Relaxed structures from a DFT study of the etch step *NH + HBr(g) → Br (held as an anion, near the surface but with no covalent bond to it) + *NH-H (HBr splitting its H-Br bond) on GaN(10-10), with one OH on each top Ga and one H on each top N

They can include metastable forms, forms that only their symmetry keeps from distorting, and reference structures, such as a clean host or a free molecule. Many lattices were held, and may come from another functional. Learned potentials proposed many of the starting structures, and made any amorphous part.

A slab (1 Br, 48 Ga, 25 H, 48 N and 12 O atoms), relaxed in r2SCAN+rVV10 with the first 66 atoms held:
134
Lattice="10.8451 0 0 -4.9375 9.0948 0 0 0 27.5" pbc="T T F"
H 3.904 1.335 6
H 6.695 2.85 6.001
H -1.358 4.366 6.001
H 1.434 5.881 6
H 4.227 7.397 6
H -3.826 8.913 6
O 1.875 0.175 6.474
O 4.667 1.692 6.474
O 7.458 3.207 6.474
O -0.595 4.723 6.474
O 2.197 6.238 6.474
O 4.99 7.754 6.474
H 8.355 1.286 7.27
H 0.302 2.801 7.27
H 3.094 4.317 7.27
H 5.886 5.833 7.27
H -2.167 7.349 7.27
H 0.626 8.865 7.27
Ga 1.416 0.73 8.147
Ga 4.208 2.245 8.147
Ga 7 3.761 8.147
Ga -1.053 5.277 8.147
Ga 1.739 6.793 8.147
Ga 4.531 8.308 8.147
N 8.535 0.926 8.213
N 0.482 2.442 8.213
N 3.275 3.957 8.213
N 6.067 5.473 8.213
N -1.986 6.989 8.213
N 0.806 8.505 8.213
Ga 6.812 0.773 9.089
N 3.098 0.956 9.089
Ga -1.241 2.288 9.089
N 5.89 2.471 9.089
Ga 1.551 3.804 9.089
N -2.163 3.987 9.089
Ga 4.343 5.32 9.089
N 0.629 5.503 9.089
Ga -3.71 6.836 9.089
N 3.421 7.019 9.089
Ga -0.918 8.352 9.089
N -4.632 8.535 9.089
Ga 0.002 0.001 10.917
N 7.124 0.199 10.915
Ga 2.794 1.516 10.917
N -0.929 1.715 10.915
Ga 5.586 3.032 10.918
N 1.863 3.231 10.915
Ga -2.467 4.548 10.918
N 4.656 4.747 10.915
Ga 0.325 6.064 10.917
N -3.397 6.262 10.915
Ga 3.117 7.58 10.917
N -0.605 7.778 10.915
Ga 5.424 0.001 11.837
N 1.702 0.199 11.839
Ga 8.216 1.518 11.838
N 4.494 1.715 11.839
Ga 0.163 3.033 11.837
N 7.285 3.231 11.841
Ga 2.955 4.549 11.837
N -0.767 4.746 11.839
Ga 5.747 6.064 11.838
N 2.025 6.262 11.839
Ga -2.306 7.58 11.837
N 4.817 7.778 11.839
Ga 1.398 0.76 13.671
N 8.511 0.952 13.68
Ga 4.189 2.276 13.675
N 0.467 2.472 13.667
Ga 6.979 3.787 13.675
N 3.26 3.99 13.671
Ga -1.069 5.309 13.673
N 6.046 5.501 13.67
Ga 1.719 6.823 13.678
N -2.002 7.02 13.662
Ga 4.511 8.335 13.677
N 0.795 8.539 13.678
Ga 6.818 0.75 14.621
N 3.095 0.959 14.594
Ga -1.233 2.276 14.578
N 5.891 2.466 14.606
Ga 1.558 3.792 14.589
N -2.161 3.986 14.592
Ga 4.348 5.309 14.6
N 0.628 5.505 14.603
Ga -3.704 6.826 14.583
N 3.416 7.026 14.609
Ga -0.914 8.338 14.588
N -4.633 8.54 14.596
Ga 0.004 0.008 16.43
Ga 2.788 1.528 16.424
N -0.927 1.712 16.414
Ga 5.563 3.055 16.429
N 1.859 3.224 16.416
Ga -2.476 4.577 16.413
N 4.643 4.745 16.431
Ga 0.313 6.095 16.433
N -3.395 6.265 16.398
N -0.609 7.787 16.405
N 7.13 0.19 16.5
Ga 3.124 7.574 16.454
N 1.725 0.169 17.304
Ga 8.228 1.54 17.317
N 4.504 1.698 17.302
Ga 0.178 3.022 17.333
N 7.295 3.217 17.29
N -0.755 4.722 17.303
N 2.033 6.227 17.305
N 4.859 7.74 17.296
Ga 2.959 4.515 17.379
Ga 5.777 6.019 17.369
Ga -2.289 7.541 17.363
Ga 0.465 9.064 17.411
H 7.093 3.592 18.229
H -0.971 5.078 18.243
H 1.534 0.496 18.257
H 4.298 2.034 18.251
H 1.92 6.541 18.279
H 4.645 7.946 18.286
O 0.281 2.274 19.021
O 3.048 3.762 19.037
O 6.108 5.256 18.986
O -2.076 6.825 19.023
O 0.337 8.463 19.113
O 8.724 1.35 19.166
H 9.674 1.671 19.328
H 6.758 5.764 19.493
H -1.348 7.296 19.463
H 8.573 0.448 19.621
H 0.928 2.71 19.593
H 1.167 8.347 19.611
H 3.565 4.294 19.656
Br 3.311 7.633 20.229
